Relaxed structures: Fddd Sc2Se3(001) on P4/nmm BiOF(001)

2 cells of Sc2Se3(001) on 6 of BiOF(001), with [100] along [100]; the film is strained by +3.2% and −3.0% in the plane and +0.5% along its normal. The learned potential PET-MAD placed the film on the substrate, for up to three pairs of terminations. DFT then relaxed up to 6 Å on each side of the interface, with the rest of the substrate held and the rest of the film rigid, and the same atoms of each slab alone.

The strained slab of Fddd Sc2Se3(001) alone (32 Sc and 48 Se atoms), relaxed in r2SCAN+rVV10:
80
Lattice="7.4578 0 0 0 11.1867 0 0 0 34.56" pbc="T T F"
Se 6.085 0.245 6.668
Se 6.097 5.357 6.668
Se 2.356 5.839 6.668
Se 2.368 10.95 6.668
Sc 6.09 2.801 7.043
Sc 2.361 8.395 7.043
Sc 0.497 0.005 8.556
Sc 4.227 0.005 8.552
Sc 0.498 5.598 8.553
Sc 4.226 5.599 8.555
Se 0.58 2.813 8.691
Se 4.143 2.789 8.691
Se 0.414 8.382 8.692
Se 4.309 8.407 8.691
Se 6.095 0.093 10.512
Se 6.087 5.51 10.511
Se 2.366 5.686 10.512
Se 2.358 11.103 10.512
Sc 6.09 2.801 10.579
Sc 2.362 8.395 10.578
Sc 0.498 0.004 12.494
Se 0.491 2.727 12.482
Se 4.231 2.879 12.482
Sc 4.227 5.598 12.494
Se 4.22 8.32 12.482
Se 0.502 8.473 12.482
Se 2.386 0.006 14.387
Se 6.071 0.003 14.387
Sc 2.361 2.801 14.379
Sc 6.089 2.801 14.396
Se 2.342 5.596 14.387
Se 6.115 5.599 14.387
Sc 2.36 8.395 14.396
Sc 6.09 8.395 14.379
Sc 0.5 0.008 16.279
Se 0.501 2.73 16.294
Se 4.218 2.877 16.293
Sc 4.229 5.602 16.279
Se 4.23 8.323 16.294
Se 0.489 8.471 16.293
Se 2.353 0.082 18.263
Sc 2.364 2.803 18.274
Se 2.369 5.526 18.263
Se 6.081 5.675 18.263
Sc 6.093 8.397 18.274
Se 6.098 11.119 18.263
Sc 0.497 0.004 20.18
Sc 4.225 0.003 20.157
Se 0.477 2.8 20.168
Se 4.251 2.801 20.167
Sc 0.496 5.596 20.157
Sc 4.226 5.597 20.18
Se 0.522 8.395 20.167
Se 4.206 8.393 20.168
Se 2.366 0.082 22.075
Sc 2.364 2.801 22.059
Se 2.354 5.523 22.074
Se 6.095 5.675 22.075
Sc 6.092 8.394 22.059
Se 6.083 11.117 22.074
Sc 4.226 0.004 23.98
Se 4.227 2.709 24.037
Se 0.498 2.896 24.038
Sc 0.497 5.598 23.98
Se 0.498 8.303 24.037
Se 4.227 8.489 24.038
Se 6.182 0.017 25.857
Se 2.453 5.611 25.857
Se 5.997 5.584 25.857
Se 2.268 11.178 25.857
Sc 2.358 2.803 26
Sc 6.089 2.805 26.008
Sc 2.36 8.398 26.008
Sc 6.087 8.396 26
Sc 4.226 0.008 27.491
Sc 0.497 5.602 27.491
Se 4.229 2.562 27.888
Se 0.492 3.042 27.887
Se 0.5 8.155 27.888
Se 4.221 8.635 27.887
